Relaxed structures from a DFT study of the Ni vacancy on Si-terminated MnP-type NiSi(011)

They can include metastable forms and reference structures, such as a clean host or a free molecule. Learned potentials proposed many of the starting structures, and made any amorphous part.

A slab (Ni95Si112), relaxed in r2SCAN with the first 80 atoms held:
207
Lattice="10.2218 -12.9937 0 10.2218 12.9937 0 0 0 24" pbc="T T F"
Si 11.136 -11.628 6.5
Si 6.753 -8.38 6.5
Si 11.863 -8.38 6.5
Si 6.025 -5.131 6.5
Si 11.136 -5.131 6.5
Si 16.246 -5.131 6.5
Si 1.642 -1.883 6.5
Si 6.753 -1.883 6.5
Si 11.863 -1.883 6.5
Si 16.974 -1.883 6.5
Si 6.025 1.366 6.5
Si 11.136 1.366 6.5
Si 16.246 1.366 6.5
Si 6.753 4.614 6.5
Si 11.863 4.614 6.5
Si 11.136 7.862 6.5
Si 9.308 -9.972 7.456
Si 8.58 -6.723 7.456
Si 13.691 -6.723 7.456
Si 4.197 -3.475 7.456
Si 9.308 -3.475 7.456
Si 14.419 -3.475 7.456
Si 3.469 -0.227 7.456
Si 8.58 -0.227 7.456
Si 13.691 -0.227 7.456
Si 18.802 -0.227 7.456
Si 4.197 3.022 7.456
Si 9.308 3.022 7.456
Si 14.419 3.022 7.456
Si 8.58 6.27 7.456
Si 13.691 6.27 7.456
Si 9.308 9.519 7.456
Ni 10.261 -8.023 8.236
Ni 7.627 -4.775 8.236
Ni 12.738 -4.775 8.236
Ni 5.15 -1.527 8.236
Ni 10.261 -1.527 8.236
Ni 15.372 -1.527 8.236
Ni 2.516 1.722 8.236
Ni 7.627 1.722 8.236
Ni 12.738 1.722 8.236
Ni 17.849 1.722 8.236
Ni 5.15 4.97 8.236
Ni 10.261 4.97 8.236
Ni 15.372 4.97 8.236
Ni 7.627 8.219 8.236
Ni 12.738 8.219 8.236
Ni 10.261 11.467 8.236
Ni 10.183 -11.855 8.587
Ni 7.706 -8.607 8.587
Ni 12.816 -8.607 8.587
Ni 5.072 -5.358 8.587
Ni 10.183 -5.358 8.587
Ni 15.293 -5.358 8.587
Ni 2.595 -2.11 8.587
Ni 7.706 -2.11 8.587
Ni 12.816 -2.11 8.587
Ni 17.927 -2.11 8.587
Ni 5.072 1.138 8.587
Ni 10.183 1.138 8.587
Ni 15.293 1.138 8.587
Ni 7.706 4.387 8.587
Ni 12.816 4.387 8.587
Ni 10.183 7.635 8.587
Si 11.136 -9.907 9.367
Si 6.753 -6.659 9.367
Si 11.863 -6.659 9.367
Si 6.025 -3.41 9.367
Si 11.136 -3.41 9.367
Si 16.246 -3.41 9.367
Si 1.642 -0.162 9.367
Si 6.753 -0.162 9.367
Si 11.863 -0.162 9.367
Si 16.974 -0.162 9.367
Si 6.025 3.087 9.367
Si 11.136 3.087 9.367
Si 16.246 3.087 9.367
Si 6.753 6.335 9.367
Si 11.863 6.335 9.367
Si 11.136 9.584 9.367
Si 9.31 -8.332 10.342
Si 8.579 -5.083 10.339
Si 13.703 -5.059 10.311
Si 9.301 -1.853 10.342
Si 4.184 -1.831 10.336
Si 14.412 -1.838 10.341
Si 3.47 1.432 10.343
Si 8.587 1.397 10.336
Si 13.699 1.393 10.337
Si 4.191 4.639 10.335
Si 14.392 4.647 10.319
Si 9.304 4.652 10.331
Si 8.591 7.903 10.332
Si 13.686 7.912 10.325
Si 9.308 11.17 10.342
Si 18.819 1.448 10.361
Ni 5.12 -6.402 11.1
Ni 10.256 -6.384 11.129
Ni 15.39 -6.404 11.058
Ni 2.52 -3.158 11.131
Ni 17.857 -3.162 11.127
Ni 5.136 0.098 11.144
Ni 10.258 0.077 11.136
Ni 7.634 3.336 11.118
Ni 12.733 3.325 11.12
Ni 10.257 6.583 11.13
Ni 10.26 -12.886 11.175
Ni 7.646 -9.623 11.211
Ni 12.738 -9.625 11.167
Ni 7.634 -3.162 11.159
Ni 12.749 -3.165 11.166
Ni 15.376 0.092 11.151
Ni 7.684 -6.981 11.409
Ni 12.859 -6.952 11.36
Ni 5.059 -3.731 11.435
Ni 15.289 -3.736 11.444
Ni 7.711 -0.489 11.444
Ni 12.825 -0.496 11.447
Ni 17.933 -0.485 11.435
Ni 15.286 2.747 11.429
Ni 10.175 2.755 11.434
Ni 7.725 6.013 11.438
Ni 12.813 6.012 11.434
Ni 10.178 9.262 11.437
Ni 10.193 -10.182 11.485
Ni 10.186 -3.751 11.456
Ni 2.6 -0.473 11.452
Ni 5.041 2.788 11.471
Si 16.198 4.713 12.149
Si 11.185 -8.194 12.209
Si 6.704 -5.064 12.21
Si 11.859 -5.073 12.239
Si 6.045 -1.801 12.216
Si 11.163 -1.81 12.224
Si 16.278 -1.802 12.218
Si 11.834 1.439 12.209
Si 1.639 1.487 12.218
Si 6.72 1.458 12.2
Si 16.987 1.468 12.221
Si 6.069 4.701 12.203
Si 11.162 4.688 12.206
Si 6.724 7.94 12.214
Si 11.835 7.944 12.209
Si 11.174 11.184 12.229
Si 14.435 -6.751 13.12
Si 9.242 -6.873 13.221
Si 8.6 2.912 13.249
Si 13.698 2.896 13.243
Si 14.39 6.175 13.248
Si 3.487 -3.58 13.263
Si 8.621 -3.638 13.292
Si 13.725 -3.619 13.297
Si 9.29 -0.356 13.263
Si 14.395 -0.355 13.276
Si 19.48 -0.384 13.262
Si 4.177 -0.343 13.275
Si 9.291 6.158 13.257
Si 8.606 9.415 13.254
Si 8.779 -9.948 13.404
Si 3.418 2.942 13.369
Ni 10.279 -11.505 13.839
Ni 7.511 -8.126 13.801
Ni 5.176 1.617 13.93
Ni 15.406 1.594 13.934
Ni 12.706 4.839 13.947
Ni 11.532 -9.401 13.993
Ni 10.288 -5.013 13.973
Ni 5.163 -4.899 13.96
Ni 15.424 -4.89 14
Ni 2.49 -1.663 13.988
Ni 7.604 -1.675 13.951
Ni 12.708 -1.693 13.98
Ni 17.81 -1.659 13.972
Ni 10.286 1.585 13.951
Ni 7.599 4.845 13.96
Ni 10.293 8.091 13.95
Ni 2.588 0.961 14.133
Ni 12.785 -5.683 14.214
Ni 7.631 -5.561 14.181
Ni 5.116 -2.283 14.202
Ni 10.229 -2.314 14.203
Ni 15.343 -2.29 14.201
Ni 12.772 0.95 14.188
Ni 7.67 0.963 14.168
Ni 17.904 0.981 14.198
Ni 5.106 4.238 14.2
Ni 10.221 4.209 14.185
Ni 15.293 4.226 14.152
Ni 7.686 7.472 14.19
Ni 12.773 7.459 14.187
Ni 10.228 10.701 14.213
Si 17.028 2.958 14.839
Si 13.26 -8.025 14.872
Si 11.031 -7.244 14.891
Si 11.878 -3.7 14.914
Si 0.899 -0.291 14.896
Si 5.993 -0.324 14.942
Si 5.996 6.175 14.924
Si 5.963 -6.854 14.992
Si 6.787 -3.61 14.95
Si 17.038 -3.579 14.984
Si 11.098 -0.358 14.96
Si 16.224 -0.326 14.955
Si 6.795 2.9 14.971
Si 11.896 2.901 14.956
Si 11.102 6.153 14.959
Si 11.899 9.394 14.969

A slab (Ni95Si112), relaxed in r2SCAN with the first 80 atoms held:
207
Lattice="10.2218 -12.9937 0 10.2218 12.9937 0 0 0 24" pbc="T T F"
Si 11.136 -11.628 6.5
Si 6.753 -8.38 6.5
Si 11.863 -8.38 6.5
Si 6.025 -5.131 6.5
Si 11.136 -5.131 6.5
Si 16.246 -5.131 6.5
Si 1.642 -1.883 6.5
Si 6.753 -1.883 6.5
Si 11.863 -1.883 6.5
Si 16.974 -1.883 6.5
Si 6.025 1.366 6.5
Si 11.136 1.366 6.5
Si 16.246 1.366 6.5
Si 6.753 4.614 6.5
Si 11.863 4.614 6.5
Si 11.136 7.862 6.5
Si 9.308 -9.972 7.456
Si 8.58 -6.723 7.456
Si 13.691 -6.723 7.456
Si 4.197 -3.475 7.456
Si 9.308 -3.475 7.456
Si 14.419 -3.475 7.456
Si 3.469 -0.227 7.456
Si 8.58 -0.227 7.456
Si 13.691 -0.227 7.456
Si 18.802 -0.227 7.456
Si 4.197 3.022 7.456
Si 9.308 3.022 7.456
Si 14.419 3.022 7.456
Si 8.58 6.27 7.456
Si 13.691 6.27 7.456
Si 9.308 9.519 7.456
Ni 10.261 -8.023 8.236
Ni 7.627 -4.775 8.236
Ni 12.738 -4.775 8.236
Ni 5.15 -1.527 8.236
Ni 10.261 -1.527 8.236
Ni 15.372 -1.527 8.236
Ni 2.516 1.722 8.236
Ni 7.627 1.722 8.236
Ni 12.738 1.722 8.236
Ni 17.849 1.722 8.236
Ni 5.15 4.97 8.236
Ni 10.261 4.97 8.236
Ni 15.372 4.97 8.236
Ni 7.627 8.219 8.236
Ni 12.738 8.219 8.236
Ni 10.261 11.467 8.236
Ni 10.183 -11.855 8.587
Ni 7.706 -8.607 8.587
Ni 12.816 -8.607 8.587
Ni 5.072 -5.358 8.587
Ni 10.183 -5.358 8.587
Ni 15.293 -5.358 8.587
Ni 2.595 -2.11 8.587
Ni 7.706 -2.11 8.587
Ni 12.816 -2.11 8.587
Ni 17.927 -2.11 8.587
Ni 5.072 1.138 8.587
Ni 10.183 1.138 8.587
Ni 15.293 1.138 8.587
Ni 7.706 4.387 8.587
Ni 12.816 4.387 8.587
Ni 10.183 7.635 8.587
Si 11.136 -9.907 9.367
Si 6.753 -6.659 9.367
Si 11.863 -6.659 9.367
Si 6.025 -3.41 9.367
Si 11.136 -3.41 9.367
Si 16.246 -3.41 9.367
Si 1.642 -0.162 9.367
Si 6.753 -0.162 9.367
Si 11.863 -0.162 9.367
Si 16.974 -0.162 9.367
Si 6.025 3.087 9.367
Si 11.136 3.087 9.367
Si 16.246 3.087 9.367
Si 6.753 6.335 9.367
Si 11.863 6.335 9.367
Si 11.136 9.584 9.367
Si 9.312 -8.315 10.33
Si 8.595 -5.096 10.333
Si 13.695 -5.077 10.333
Si 4.182 -1.85 10.329
Si 9.308 -1.832 10.33
Si 14.407 -1.837 10.334
Si 3.482 1.432 10.331
Si 8.59 1.422 10.333
Si 13.687 1.42 10.33
Si 4.195 4.667 10.341
Si 9.3 4.674 10.332
Si 14.407 4.668 10.334
Si 8.597 7.932 10.337
Si 13.699 7.909 10.334
Si 18.837 1.398 10.353
Si 9.329 11.191 10.363
Ni 7.613 -9.652 11.045
Ni 12.739 -9.621 11.146
Ni 5.145 -6.4 11.133
Ni 15.372 -6.39 11.122
Ni 2.52 -3.156 11.129
Ni 7.653 -3.169 11.116
Ni 12.737 -3.147 11.134
Ni 17.859 -3.137 11.137
Ni 5.165 0.085 11.061
Ni 10.261 0.103 11.128
Ni 15.355 0.097 11.114
Ni 7.635 3.352 11.127
Ni 12.732 3.354 11.128
Ni 10.256 6.606 11.134
Ni 10.284 -12.87 11.207
Ni 10.256 -6.395 11.16
Ni 7.706 -6.982 11.438
Ni 12.824 -6.961 11.438
Ni 5.075 -3.734 11.436
Ni 10.177 -3.723 11.448
Ni 15.283 -3.721 11.44
Ni 7.732 -0.469 11.434
Ni 12.818 -0.468 11.438
Ni 10.174 2.782 11.441
Ni 15.264 2.78 11.432
Ni 7.718 6.04 11.44
Ni 12.82 6.029 11.444
Ni 10.173 -10.19 11.474
Ni 2.619 -0.462 11.454
Ni 17.939 -0.467 11.454
Ni 5.056 2.781 11.472
Ni 10.175 9.295 11.472
Si 6.732 -5.049 12.223
Si 11.84 -5.031 12.225
Si 6.117 -1.828 12.193
Si 11.16 -1.783 12.213
Si 16.262 -1.785 12.218
Si 1.699 1.547 12.217
Si 6.712 1.456 12.213
Si 11.833 1.467 12.216
Si 16.913 1.454 12.196
Si 6.061 4.716 12.203
Si 11.157 4.717 12.215
Si 16.273 4.698 12.23
Si 6.721 7.967 12.225
Si 11.829 7.96 12.229
Si 11.169 -8.268 12.254
Si 11.216 11.189 12.268
Si 8.439 -9.931 13.142
Si 4.331 -0.384 13.133
Si 14.394 -0.282 13.249
Si 9.251 -6.817 13.286
Si 14.419 -6.771 13.254
Si 3.513 -3.55 13.252
Si 8.606 -3.569 13.269
Si 13.714 -3.542 13.266
Si 9.288 -0.292 13.258
Si 19.39 -0.308 13.337
Si 8.593 2.944 13.258
Si 3.432 2.964 13.348
Si 13.701 2.969 13.254
Si 9.284 6.214 13.266
Si 14.387 6.224 13.259
Si 8.577 9.458 13.286
Ni 1.055 0.104 13.723
Ni 12.763 -8.069 13.891
Ni 7.6 4.882 13.948
Ni 7.536 -8.069 14.033
Ni 10.292 -4.903 13.986
Ni 15.399 -4.852 13.988
Ni 5.19 -4.847 13.965
Ni 2.648 -1.607 13.991
Ni 7.622 -1.621 13.968
Ni 12.706 -1.604 13.955
Ni 17.747 -1.602 14.007
Ni 5.147 1.607 13.995
Ni 10.289 1.641 13.965
Ni 15.387 1.66 13.957
Ni 12.699 4.902 13.965
Ni 10.286 8.145 13.988
Ni 10.138 -8.822 14.145
Ni 7.656 -5.491 14.22
Ni 12.78 -5.479 14.205
Ni 5.164 -2.254 14.184
Ni 10.219 -2.247 14.191
Ni 15.309 -2.217 14.21
Ni 7.649 0.996 14.192
Ni 12.777 1.018 14.199
Ni 17.859 1.083 14.211
Ni 5.125 4.248 14.173
Ni 10.213 4.26 14.194
Ni 15.295 4.287 14.215
Ni 7.655 7.509 14.214
Ni 12.77 7.531 14.217
Ni 10.17 10.75 14.155
Si 10.008 -11.158 14.456
Si 2.962 0.884 14.657
Si 11.141 -6.921 14.874
Si 11.884 9.535 14.903
Si 5.936 -6.753 15.007
Si 6.817 -3.546 14.999
Si 11.895 -3.544 14.95
Si 16.99 -3.535 14.986
Si 6.001 -0.329 15.032
Si 11.1 -0.297 14.962
Si 16.166 -0.25 14.999
Si 6.792 2.946 14.971
Si 11.895 2.965 14.967
Si 16.97 2.991 15.017
Si 5.981 6.181 14.97
Si 11.092 6.209 14.967

A slab (Ni95Si112), relaxed in r2SCAN with the first 80 atoms held:
207
Lattice="10.2218 -12.9937 0 10.2218 12.9937 0 0 0 24" pbc="T T F"
Si 11.136 -11.628 6.5
Si 6.753 -8.38 6.5
Si 11.863 -8.38 6.5
Si 6.025 -5.131 6.5
Si 11.136 -5.131 6.5
Si 16.246 -5.131 6.5
Si 1.642 -1.883 6.5
Si 6.753 -1.883 6.5
Si 11.863 -1.883 6.5
Si 16.974 -1.883 6.5
Si 6.025 1.366 6.5
Si 11.136 1.366 6.5
Si 16.246 1.366 6.5
Si 6.753 4.614 6.5
Si 11.863 4.614 6.5
Si 11.136 7.862 6.5
Si 9.308 -9.972 7.456
Si 8.58 -6.723 7.456
Si 13.691 -6.723 7.456
Si 4.197 -3.475 7.456
Si 9.308 -3.475 7.456
Si 14.419 -3.475 7.456
Si 3.469 -0.227 7.456
Si 8.58 -0.227 7.456
Si 13.691 -0.227 7.456
Si 18.802 -0.227 7.456
Si 4.197 3.022 7.456
Si 9.308 3.022 7.456
Si 14.419 3.022 7.456
Si 8.58 6.27 7.456
Si 13.691 6.27 7.456
Si 9.308 9.519 7.456
Ni 10.261 -8.023 8.236
Ni 7.627 -4.775 8.236
Ni 12.738 -4.775 8.236
Ni 5.15 -1.527 8.236
Ni 10.261 -1.527 8.236
Ni 15.372 -1.527 8.236
Ni 2.516 1.722 8.236
Ni 7.627 1.722 8.236
Ni 12.738 1.722 8.236
Ni 17.849 1.722 8.236
Ni 5.15 4.97 8.236
Ni 10.261 4.97 8.236
Ni 15.372 4.97 8.236
Ni 7.627 8.219 8.236
Ni 12.738 8.219 8.236
Ni 10.261 11.467 8.236
Ni 10.183 -11.855 8.587
Ni 7.706 -8.607 8.587
Ni 12.816 -8.607 8.587
Ni 5.072 -5.358 8.587
Ni 10.183 -5.358 8.587
Ni 15.293 -5.358 8.587
Ni 2.595 -2.11 8.587
Ni 7.706 -2.11 8.587
Ni 12.816 -2.11 8.587
Ni 17.927 -2.11 8.587
Ni 5.072 1.138 8.587
Ni 10.183 1.138 8.587
Ni 15.293 1.138 8.587
Ni 7.706 4.387 8.587
Ni 12.816 4.387 8.587
Ni 10.183 7.635 8.587
Si 11.136 -9.907 9.367
Si 6.753 -6.659 9.367
Si 11.863 -6.659 9.367
Si 6.025 -3.41 9.367
Si 11.136 -3.41 9.367
Si 16.246 -3.41 9.367
Si 1.642 -0.162 9.367
Si 6.753 -0.162 9.367
Si 11.863 -0.162 9.367
Si 16.974 -0.162 9.367
Si 6.025 3.087 9.367
Si 11.136 3.087 9.367
Si 16.246 3.087 9.367
Si 6.753 6.335 9.367
Si 11.863 6.335 9.367
Si 11.136 9.584 9.367
Si 9.316 -8.326 10.322
Si 8.599 -5.089 10.342
Si 13.692 -5.099 10.341
Si 4.186 -1.839 10.337
Si 9.303 -1.837 10.335
Si 14.408 -1.825 10.335
Si 3.477 1.418 10.339
Si 8.59 1.417 10.332
Si 13.691 1.418 10.337
Si 18.81 1.393 10.332
Si 4.182 4.655 10.343
Si 9.303 4.667 10.332
Si 14.407 4.68 10.331
Si 8.581 7.922 10.338
Si 13.694 7.918 10.339
Si 9.298 11.174 10.344
Ni 7.634 -9.654 11.102
Ni 5.145 -6.388 11.145
Ni 15.362 -6.408 11.138
Ni 7.633 -3.157 11.13
Ni 12.743 -3.16 11.127
Ni 2.509 -3.145 11.139
Ni 5.153 0.092 11.117
Ni 10.256 0.099 11.124
Ni 15.362 0.113 11.142
Ni 7.641 3.351 11.124
Ni 12.737 3.358 11.127
Ni 10.255 6.595 11.129
Ni 10.248 -12.887 11.173
Ni 12.74 -9.648 11.164
Ni 10.254 -6.426 11.171
Ni 17.852 -3.137 11.156
Ni 10.199 -10.244 11.361
Ni 7.721 -6.982 11.448
Ni 12.799 -6.994 11.448
Ni 10.179 -3.726 11.448
Ni 15.282 -3.737 11.429
Ni 2.593 -0.495 11.435
Ni 7.717 -0.476 11.438
Ni 12.833 -0.467 11.447
Ni 5.057 2.773 11.446
Ni 10.181 2.777 11.438
Ni 15.273 2.79 11.419
Ni 7.712 6.025 11.444
Ni 10.169 9.273 11.441
Ni 5.057 -3.719 11.451
Ni 17.922 -0.457 11.464
Ni 12.824 6.031 11.454
Si 11.835 -5.051 12.225
Si 6.724 -5.037 12.22
Si 6.058 -1.792 12.217
Si 11.175 -1.783 12.206
Si 16.233 -1.779 12.196
Si 1.629 1.443 12.184
Si 6.728 1.464 12.195
Si 11.845 1.46 12.202
Si 16.941 1.483 12.195
Si 6.051 4.697 12.204
Si 11.166 4.711 12.221
Si 16.264 4.718 12.204
Si 6.722 7.955 12.221
Si 11.828 7.963 12.221
Si 11.134 11.211 12.245
Si 11.147 -8.345 12.291
Si 8.768 -9.953 13.096
Si 13.705 -3.589 13.247
Si 4.186 -0.345 13.233
Si 9.297 -6.815 13.303
Si 14.373 -6.838 13.271
Si 8.605 -3.559 13.261
Si 3.468 -3.518 13.282
Si 9.296 -0.316 13.253
Si 19.418 -0.178 13.303
Si 8.612 2.933 13.252
Si 13.729 2.954 13.255
Si 9.291 6.191 13.263
Si 14.399 6.184 13.291
Si 8.638 9.447 13.276
Si 14.493 -0.308 13.354
Si 3.418 2.921 13.352
Ni 17.789 -1.656 13.895
Ni 12.73 -1.617 13.933
Ni 5.18 1.615 13.917
Ni 10.303 1.618 13.944
Ni 15.466 1.66 13.877
Ni 7.602 4.86 13.941
Ni 7.619 -8.139 13.952
Ni 12.701 -8.127 13.972
Ni 5.169 -4.864 13.964
Ni 10.298 -4.875 13.979
Ni 15.392 -4.918 13.971
Ni 2.432 -1.582 13.999
Ni 7.603 -1.622 13.965
Ni 12.713 4.876 13.979
Ni 10.29 8.132 13.986
Ni 15.286 -2.31 14.106
Ni 2.59 0.964 14.127
Ni 7.671 -5.494 14.2
Ni 12.779 -5.497 14.217
Ni 5.116 -2.254 14.207
Ni 10.23 -2.256 14.182
Ni 7.673 0.987 14.17
Ni 12.802 0.985 14.165
Ni 5.109 4.204 14.171
Ni 10.23 4.24 14.199
Ni 15.394 4.221 14.202
Ni 7.662 7.486 14.203
Ni 12.765 7.519 14.208
Ni 10.205 -8.762 14.335
Ni 10.182 10.872 14.251
Si 17.298 0.425 14.579
Ni 9.112 -11.363 14.786
Si 17.206 2.807 14.817
Si 11.337 -10.579 14.918
Si 6.011 -6.817 14.939
Si 16.976 -3.53 14.881
Si 5.983 -0.293 14.942
Si 11.13 -0.317 14.942
Si 6.782 2.919 14.946
Si 5.983 6.143 14.938
Si 11.857 9.499 14.942
Si 11.134 -6.819 14.98
Si 6.791 -3.557 14.966
Si 11.916 -3.537 14.954
Si 0.756 -0.014 14.992
Si 11.917 2.918 14.951
Si 11.101 6.19 14.974

A slab (Ni95Si112), relaxed in r2SCAN with the first 80 atoms held:
207
Lattice="10.2218 -12.9937 0 10.2218 12.9937 0 0 0 24" pbc="T T F"
Si 11.136 -11.628 6.5
Si 6.753 -8.38 6.5
Si 11.863 -8.38 6.5
Si 6.025 -5.131 6.5
Si 11.136 -5.131 6.5
Si 16.246 -5.131 6.5
Si 1.642 -1.883 6.5
Si 6.753 -1.883 6.5
Si 11.863 -1.883 6.5
Si 16.974 -1.883 6.5
Si 6.025 1.366 6.5
Si 11.136 1.366 6.5
Si 16.246 1.366 6.5
Si 6.753 4.614 6.5
Si 11.863 4.614 6.5
Si 11.136 7.862 6.5
Si 9.308 -9.972 7.456
Si 8.58 -6.723 7.456
Si 13.691 -6.723 7.456
Si 4.197 -3.475 7.456
Si 9.308 -3.475 7.456
Si 14.419 -3.475 7.456
Si 3.469 -0.227 7.456
Si 8.58 -0.227 7.456
Si 13.691 -0.227 7.456
Si 18.802 -0.227 7.456
Si 4.197 3.022 7.456
Si 9.308 3.022 7.456
Si 14.419 3.022 7.456
Si 8.58 6.27 7.456
Si 13.691 6.27 7.456
Si 9.308 9.519 7.456
Ni 10.261 -8.023 8.236
Ni 7.627 -4.775 8.236
Ni 12.738 -4.775 8.236
Ni 5.15 -1.527 8.236
Ni 10.261 -1.527 8.236
Ni 15.372 -1.527 8.236
Ni 2.516 1.722 8.236
Ni 7.627 1.722 8.236
Ni 12.738 1.722 8.236
Ni 17.849 1.722 8.236
Ni 5.15 4.97 8.236
Ni 10.261 4.97 8.236
Ni 15.372 4.97 8.236
Ni 7.627 8.219 8.236
Ni 12.738 8.219 8.236
Ni 10.261 11.467 8.236
Ni 10.183 -11.855 8.587
Ni 7.706 -8.607 8.587
Ni 12.816 -8.607 8.587
Ni 5.072 -5.358 8.587
Ni 10.183 -5.358 8.587
Ni 15.293 -5.358 8.587
Ni 2.595 -2.11 8.587
Ni 7.706 -2.11 8.587
Ni 12.816 -2.11 8.587
Ni 17.927 -2.11 8.587
Ni 5.072 1.138 8.587
Ni 10.183 1.138 8.587
Ni 15.293 1.138 8.587
Ni 7.706 4.387 8.587
Ni 12.816 4.387 8.587
Ni 10.183 7.635 8.587
Si 11.136 -9.907 9.367
Si 6.753 -6.659 9.367
Si 11.863 -6.659 9.367
Si 6.025 -3.41 9.367
Si 11.136 -3.41 9.367
Si 16.246 -3.41 9.367
Si 1.642 -0.162 9.367
Si 6.753 -0.162 9.367
Si 11.863 -0.162 9.367
Si 16.974 -0.162 9.367
Si 6.025 3.087 9.367
Si 11.136 3.087 9.367
Si 16.246 3.087 9.367
Si 6.753 6.335 9.367
Si 11.863 6.335 9.367
Si 11.136 9.584 9.367
Si 9.3 -8.352 10.331
Si 8.573 -5.078 10.322
Si 13.704 -5.066 10.331
Si 4.197 -1.851 10.341
Si 9.29 -1.841 10.342
Si 14.416 -1.827 10.339
Si 3.48 1.423 10.334
Si 8.585 1.412 10.335
Si 13.702 1.409 10.337
Si 18.812 1.429 10.344
Si 4.197 4.666 10.336
Si 9.298 4.666 10.332
Si 14.412 4.666 10.339
Si 8.585 7.915 10.332
Si 13.707 7.903 10.343
Si 9.307 11.171 10.338
Ni 12.748 -9.633 11.141
Ni 10.254 -6.406 11.103
Ni 15.373 -6.388 11.127
Ni 2.526 -3.16 11.138
Ni 17.855 -3.15 11.129
Ni 12.743 -3.139 11.145
Ni 5.146 0.088 11.127
Ni 10.255 0.091 11.13
Ni 15.379 0.103 11.139
Ni 7.632 3.347 11.124
Ni 12.735 3.34 11.117
Ni 10.248 6.6 11.124
Ni 10.258 -12.882 11.156
Ni 7.64 -9.639 11.173
Ni 5.149 -6.4 11.165
Ni 7.634 -3.178 11.171
Ni 7.689 -6.995 11.361
Ni 12.837 -6.955 11.419
Ni 5.09 -3.746 11.449
Ni 10.167 -3.734 11.448
Ni 2.606 -0.488 11.429
Ni 7.709 -0.477 11.448
Ni 17.941 -0.472 11.441
Ni 5.055 2.781 11.447
Ni 10.171 2.772 11.438
Ni 15.295 2.754 11.435
Ni 7.707 6.026 11.438
Ni 12.831 6.022 11.446
Ni 10.176 9.274 11.444
Ni 10.188 -10.203 11.463
Ni 15.286 -3.714 11.454
Ni 12.831 -0.471 11.451
Si 11.17 -8.263 12.196
Si 11.846 -5.027 12.204
Si 6.053 -1.803 12.225
Si 11.164 -1.789 12.22
Si 16.281 -1.783 12.221
Si 1.655 1.469 12.196
Si 6.713 1.465 12.206
Si 11.83 1.457 12.216
Si 16.976 1.466 12.245
Si 6.043 4.708 12.202
Si 11.16 4.713 12.195
Si 16.26 4.691 12.186
Si 11.837 7.945 12.204
Si 6.721 7.96 12.221
Si 11.166 11.203 12.221
Si 6.741 -5.096 12.291
Si 9.12 -6.704 13.096
Si 4.183 -0.34 13.248
Si 13.701 2.904 13.233
Si 8.693 -9.922 13.302
Si 14.381 -6.79 13.255
Si 3.515 -3.589 13.271
Si 8.591 -3.566 13.303
Si 13.711 -3.561 13.291
Si 9.283 -0.31 13.261
Si 14.42 -0.269 13.282
Si 19.472 -0.298 13.276
Si 8.592 2.932 13.253
Si 9.276 6.182 13.252
Si 8.597 9.44 13.263
Si 3.395 2.941 13.353
Si 14.47 6.169 13.352
Ni 10.321 -11.401 13.895
Ni 12.644 -8.084 13.877
Ni 5.158 1.632 13.932
Ni 7.585 4.867 13.944
Ni 12.707 4.863 13.917
Ni 10.286 8.109 13.941
Ni 5.188 -4.879 13.973
Ni 10.269 -4.891 13.952
Ni 15.397 -4.869 13.979
Ni 2.497 -1.669 13.972
Ni 7.59 -1.626 13.979
Ni 12.719 -1.616 13.963
Ni 17.82 -1.613 13.986
Ni 10.285 1.626 13.965
Ni 15.456 1.667 13.998
Ni 2.602 0.94 14.106
Ni 15.296 4.212 14.129
Ni 12.716 -5.524 14.203
Ni 5.109 -2.249 14.217
Ni 10.217 -2.246 14.2
Ni 15.344 -2.226 14.208
Ni 7.658 0.992 14.182
Ni 12.772 0.995 14.207
Ni 5.086 4.233 14.165
Ni 10.215 4.236 14.17
Ni 7.658 7.488 14.2
Ni 12.779 7.452 14.171
Ni 10.226 10.735 14.203
Ni 7.684 -5.512 14.336
Ni 17.928 1.127 14.251
Si 10.814 -9.32 14.579
Ni 8.777 -8.116 14.786
Si 10.906 -6.938 14.818
Si 6.551 -7.33 14.915
Si 11.877 -3.568 14.939
Si 0.912 -0.281 14.881
Si 16.253 -0.246 14.942
Si 6.758 2.931 14.942
Si 11.905 2.956 14.942
Si 11.106 6.168 14.947
Si 11.905 9.391 14.938
Si 6.754 -3.57 14.98
Si 17.01 -3.555 14.974
Si 5.972 -0.288 14.954
Si 11.097 -0.309 14.966
Si 17.132 3.236 14.99
Si 5.971 6.167 14.951
